Relaxed structures from a DFT study of interstitial H in SiC (P63mc); 4H polytype

They can include metastable forms, forms that only their symmetry keeps from distorting, and reference structures, such as a clean host or a free molecule. Many lattices were held, and may come from another functional. Learned potentials proposed many of the starting structures, and made any amorphous part.

A supercell with the defect (48 C, 1 H and 48 Si atoms, charge +1), relaxed in r2SCAN:
97
Lattice="9.2337 5.3311 0 -9.2337 5.3311 0 0 5.3311 10.0772" pbc="T T T"
Si -4.616 2.666 0.002
Si -1.536 2.666 -0.001
Si 1.537 7.997 0
C -1.537 2.663 1.892
C 1.539 2.663 1.889
C -6.154 5.33 1.89
C -3.078 5.33 1.89
C -0.001 5.329 1.889
C 3.076 5.325 1.884
C 6.161 5.326 1.883
C -4.616 7.98 1.874
C -1.538 7.994 1.889
C 1.538 7.994 1.892
C 4.617 7.992 1.897
C 0.003 10.66 1.889
Si 4.62 4.418 2.437
Si 0.002 1.774 2.518
Si -4.616 4.441 2.519
Si -1.54 4.441 2.517
Si 1.533 4.437 2.508
Si -6.157 7.105 2.513
Si -3.075 7.105 2.513
Si 0.001 7.105 2.518
Si 3.074 7.105 2.513
Si 6.162 7.105 2.513
Si -1.53 9.768 2.509
Si 1.542 9.772 2.517
H 4.599 5.589 4.303
C -1.55 4.447 4.412
C 1.508 4.427 4.408
C -6.146 7.129 4.413
C -3.085 7.13 4.413
C 0.002 7.105 4.414
C 3.073 7.093 4.42
C 6.163 7.093 4.42
C -4.611 9.81 4.368
C -1.504 9.759 4.408
C 1.553 9.778 4.412
C 4.618 9.771 4.413
C 0 12.436 4.414
Si -3.085 5.336 5.041
Si -0.022 5.334 5.042
Si -7.703 7.989 5.045
Si -1.529 7.99 5.045
Si 1.534 8.005 5.042
Si 7.7 8.005 5.042
Si 0.023 10.665 5.043
Si 3.086 10.667 5.041
Si 2.947 5.34 5.089
Si -4.617 7.983 5.065
Si 4.618 8.003 5.05
Si -2.951 10.669 5.084
C -0.003 5.332 6.927
C -4.617 8.012 6.929
C -1.538 7.997 6.928
C 1.538 7.999 6.927
C 4.617 7.997 6.928
C -6.164 10.658 6.937
C -3.071 10.658 6.935
C 0.002 10.663 6.928
C 3.079 10.667 6.926
C 6.154 10.667 6.926
C -1.539 13.33 6.927
C 1.537 13.328 6.928
Si -1.54 6.222 7.56
Si 1.525 6.229 7.569
Si -6.165 8.881 7.57
Si -3.071 8.882 7.57
Si 0 8.889 7.561
Si 3.076 8.89 7.557
Si 6.157 8.89 7.557
Si -4.617 11.555 7.555
Si -1.528 11.559 7.568
Si 1.539 11.553 7.56
Si 4.616 11.552 7.559
Si -0.002 14.22 7.561
C 3.077 8.887 9.45
C 6.156 8.887 9.449
C -4.617 11.547 9.445
C -1.537 6.222 9.452
C 1.539 6.222 9.456
C -6.157 8.886 9.458
C -3.078 8.886 9.458
C 0 8.887 9.454
C -1.539 11.553 9.456
C 1.537 11.553 9.453
C 4.617 11.555 9.451
C 0 14.218 9.454
Si 0.001 5.331 10.075
Si 1.539 7.998 10.074
Si 4.618 7.992 10.057
Si -6.156 10.662 10.076
Si -3.077 10.662 10.075
Si 0 10.662 10.075
Si 3.075 10.664 10.065
Si 6.161 10.664 10.064
Si -1.538 13.329 10.074

A supercell with the defect (48 C, 1 H and 48 Si atoms, charge +1), relaxed in HSE06:
97
Lattice="9.2337 5.3311 0 -9.2337 5.3311 0 0 5.3311 10.0772" pbc="T T T"
Si -4.616 2.666 0.002
Si -1.536 2.666 -0.001
Si 1.537 7.997 -0.001
C -1.537 2.663 1.892
C 1.539 2.662 1.889
C -6.154 5.329 1.891
C -3.079 5.329 1.891
C -0.002 5.329 1.889
C 3.075 5.325 1.884
C 6.161 5.325 1.883
C -4.616 7.98 1.875
C -1.538 7.993 1.889
C 1.538 7.994 1.892
C 4.617 7.991 1.897
C 0.003 10.66 1.889
Si 4.62 4.418 2.438
Si 0.002 1.773 2.518
Si -4.616 4.44 2.519
Si -1.54 4.441 2.517
Si 1.533 4.437 2.508
Si -6.157 7.105 2.513
Si -3.075 7.105 2.513
Si 0 7.104 2.518
Si 3.074 7.104 2.513
Si 6.162 7.104 2.513
Si -1.53 9.768 2.509
Si 1.542 9.772 2.517
H 4.6 5.595 4.299
C -1.551 4.447 4.412
C 1.507 4.426 4.408
C -6.146 7.13 4.413
C -3.086 7.13 4.413
C 0.003 7.105 4.414
C 3.074 7.092 4.421
C 6.163 7.092 4.42
C -4.611 9.813 4.368
C -1.504 9.758 4.408
C 1.553 9.778 4.413
C 4.618 9.77 4.414
C 0 12.436 4.414
Si -3.085 5.336 5.041
Si -0.022 5.334 5.042
Si -7.704 7.988 5.045
Si -1.529 7.989 5.044
Si 1.534 8.005 5.042
Si 4.618 8.002 5.05
Si 7.7 8.004 5.042
Si 0.023 10.665 5.042
Si 3.087 10.667 5.041
Si 2.947 5.339 5.089
Si -4.617 7.985 5.064
Si -2.951 10.668 5.084
C -0.003 5.332 6.927
C -4.617 8.013 6.929
C -1.538 7.997 6.929
C 1.538 7.999 6.927
C 4.617 7.997 6.929
C -6.164 10.658 6.938
C -3.071 10.658 6.936
C 0.002 10.663 6.928
C 3.08 10.667 6.926
C 6.154 10.667 6.926
C -1.539 13.33 6.927
C 1.537 13.328 6.929
Si -1.54 6.222 7.56
Si 1.525 6.229 7.569
Si -6.165 8.881 7.571
Si -3.07 8.882 7.57
Si 0 8.889 7.561
Si 3.076 8.89 7.557
Si 6.157 8.89 7.557
Si -4.617 11.555 7.555
Si -1.528 11.559 7.568
Si 1.539 11.553 7.56
Si 4.616 11.553 7.558
Si -0.002 14.219 7.561
C 3.077 8.887 9.45
C 6.156 8.887 9.45
C -4.617 11.547 9.445
C -1.537 6.223 9.452
C 1.539 6.222 9.456
C -6.157 8.886 9.459
C -3.078 8.886 9.458
C 0 8.887 9.454
C -1.539 11.553 9.456
C 1.537 11.553 9.453
C 4.617 11.555 9.451
C 0 14.218 9.454
Si 0.001 5.331 10.075
Si 1.539 7.998 10.074
Si 4.617 7.992 10.057
Si -6.156 10.662 10.075
Si -3.077 10.662 10.075
Si 0 10.662 10.075
Si 3.075 10.664 10.064
Si 6.161 10.665 10.064
Si -1.538 13.329 10.074

A supercell with the defect (48 C, 1 H and 48 Si atoms, charge +1), relaxed in PBEsol:
97
Lattice="9.2337 5.3311 0 -9.2337 5.3311 0 0 5.3311 10.0772" pbc="T T T"
Si 0.001 0 -0.001
Si -1.536 2.665 0
Si -6.156 5.331 -0.001
Si -3.077 5.331 -0.001
Si 0 5.331 -0.001
Si 1.537 7.996 0
Si 4.618 7.996 0.003
C -1.537 2.661 1.893
C 1.539 2.662 1.89
C -6.155 5.328 1.891
C -3.078 5.327 1.891
C -0.001 5.328 1.89
C 3.076 5.324 1.885
C 6.16 5.324 1.884
C -4.616 7.975 1.875
C -1.538 7.993 1.89
C 1.538 7.993 1.893
C 4.617 7.991 1.898
C 0.002 10.659 1.89
Si 4.619 4.413 2.434
Si 0.002 1.772 2.519
Si -4.616 4.439 2.52
Si -1.54 4.44 2.518
Si 1.533 4.436 2.511
Si -6.158 7.103 2.513
Si -3.073 7.102 2.513
Si 0.001 7.103 2.519
Si 3.074 7.104 2.514
Si 6.162 7.104 2.514
Si -1.531 9.767 2.511
Si 1.542 9.771 2.518
H 4.604 5.618 4.216
C -1.55 4.447 4.413
C 1.509 4.426 4.409
C -6.147 7.13 4.411
C -3.084 7.13 4.411
C 0.004 7.105 4.414
C 3.076 7.091 4.421
C 6.161 7.092 4.421
C -4.613 9.826 4.375
C -1.507 9.757 4.409
C 1.552 9.779 4.413
C 4.618 9.771 4.414
C -0.001 12.435 4.414
Si -3.085 5.337 5.041
Si -0.02 5.334 5.043
Si -7.704 7.988 5.046
Si -1.528 7.989 5.046
Si 1.536 8.005 5.043
Si 7.699 8.004 5.042
Si 0.021 10.664 5.044
Si 3.087 10.668 5.041
Si 2.958 5.336 5.093
Si -4.617 7.987 5.058
Si 4.618 8.002 5.051
Si -2.959 10.667 5.089
C -0.002 5.332 6.928
C -4.617 8.015 6.925
C -1.538 7.997 6.929
C 1.539 7.999 6.928
C 4.616 7.997 6.93
C -6.164 10.659 6.944
C -3.071 10.659 6.942
C 0.002 10.663 6.929
C 3.079 10.668 6.926
C 6.154 10.668 6.926
C -1.539 13.33 6.928
C 1.537 13.328 6.929
Si -1.54 6.222 7.561
Si 1.525 6.229 7.57
Si -6.165 8.882 7.572
Si -3.07 8.882 7.571
Si 0 8.889 7.562
Si 3.076 8.89 7.558
Si 6.156 8.89 7.558
Si -4.617 11.556 7.558
Si -1.528 11.56 7.569
Si 1.538 11.553 7.561
Si 4.616 11.555 7.557
Si -0.002 14.22 7.562
C -4.617 11.546 9.447
C -1.537 6.222 9.453
C 1.538 6.222 9.458
C -6.156 8.885 9.46
C -3.078 8.885 9.459
C -0.001 8.887 9.455
C 3.077 8.887 9.451
C 6.156 8.887 9.45
C -1.539 11.553 9.457
C 1.536 11.553 9.453
C 4.617 11.555 9.451
C 0 14.218 9.455
Si 1.539 7.998 10.075
Si 4.617 7.992 10.057
Si 3.075 10.664 10.065
Si 6.16 10.664 10.064
Si -1.537 13.329 10.075

A supercell with the defect (48 C, 1 H and 48 Si atoms, charge +1), relaxed in RPBE:
97
Lattice="9.2337 5.3311 0 -9.2337 5.3311 0 0 5.3311 10.0772" pbc="T T T"
Si -1.536 2.665 0
Si 1.537 7.996 0
Si 4.617 7.997 0.003
C -1.538 2.662 1.893
C 1.539 2.662 1.89
C -6.155 5.328 1.891
C -3.078 5.328 1.891
C -0.002 5.328 1.89
C 3.075 5.324 1.885
C 6.161 5.325 1.884
C -4.616 7.976 1.874
C -1.538 7.993 1.889
C 1.538 7.993 1.893
C 4.617 7.991 1.898
C 0.003 10.66 1.89
Si 4.619 4.415 2.435
Si 0.002 1.773 2.519
Si -4.616 4.44 2.519
Si -1.54 4.44 2.518
Si 1.533 4.436 2.509
Si -6.158 7.104 2.513
Si -3.074 7.103 2.513
Si 0.001 7.104 2.519
Si 3.074 7.104 2.514
Si 6.162 7.104 2.514
Si -1.53 9.767 2.51
Si 1.542 9.772 2.518
H 4.603 5.606 4.257
C -1.551 4.448 4.412
C 1.508 4.425 4.407
C -6.146 7.131 4.411
C -3.085 7.131 4.411
C 0.004 7.105 4.414
C 3.075 7.092 4.421
C 6.162 7.093 4.42
C -4.613 9.82 4.371
C -1.505 9.757 4.408
C 1.553 9.779 4.412
C 4.618 9.771 4.413
C -0.001 12.436 4.414
Si -3.085 5.337 5.041
Si -0.021 5.334 5.043
Si -7.704 7.988 5.045
Si -1.529 7.989 5.045
Si 1.535 8.005 5.042
Si 7.7 8.005 5.042
Si 0.022 10.665 5.043
Si 3.087 10.669 5.041
Si 2.953 5.337 5.091
Si -4.617 7.987 5.061
Si 4.618 8.002 5.05
Si -2.954 10.667 5.087
C -0.002 5.332 6.928
C -4.617 8.014 6.927
C -1.538 7.997 6.929
C 1.539 7.999 6.927
C 4.617 7.997 6.929
C -6.163 10.658 6.942
C -3.071 10.659 6.94
C 0.002 10.663 6.928
C 3.079 10.668 6.926
C 6.154 10.668 6.926
C -1.539 13.33 6.927
C 1.537 13.328 6.929
Si -1.54 6.222 7.56
Si 1.525 6.229 7.569
Si -6.165 8.882 7.572
Si -3.07 8.882 7.571
Si 0 8.889 7.562
Si 3.076 8.89 7.558
Si 6.156 8.89 7.558
Si -4.617 11.556 7.557
Si -1.528 11.56 7.569
Si 1.538 11.553 7.561
Si 4.616 11.554 7.558
Si -0.002 14.22 7.562
C 3.077 8.887 9.45
C 6.156 8.887 9.45
C -4.617 11.546 9.446
C -1.537 6.222 9.452
C 1.538 6.222 9.457
C -6.156 8.885 9.459
C -3.078 8.885 9.459
C -0.001 8.887 9.454
C -1.539 11.553 9.456
C 1.536 11.553 9.453
C 4.617 11.555 9.451
C 0 14.218 9.454
Si 0.001 5.331 10.076
Si 1.539 7.998 10.074
Si 4.617 7.992 10.057
Si -6.156 10.662 10.076
Si -3.077 10.662 10.076
Si 0 10.662 10.076
Si 3.075 10.664 10.065
Si 6.16 10.664 10.064
Si -1.538 13.329 10.074
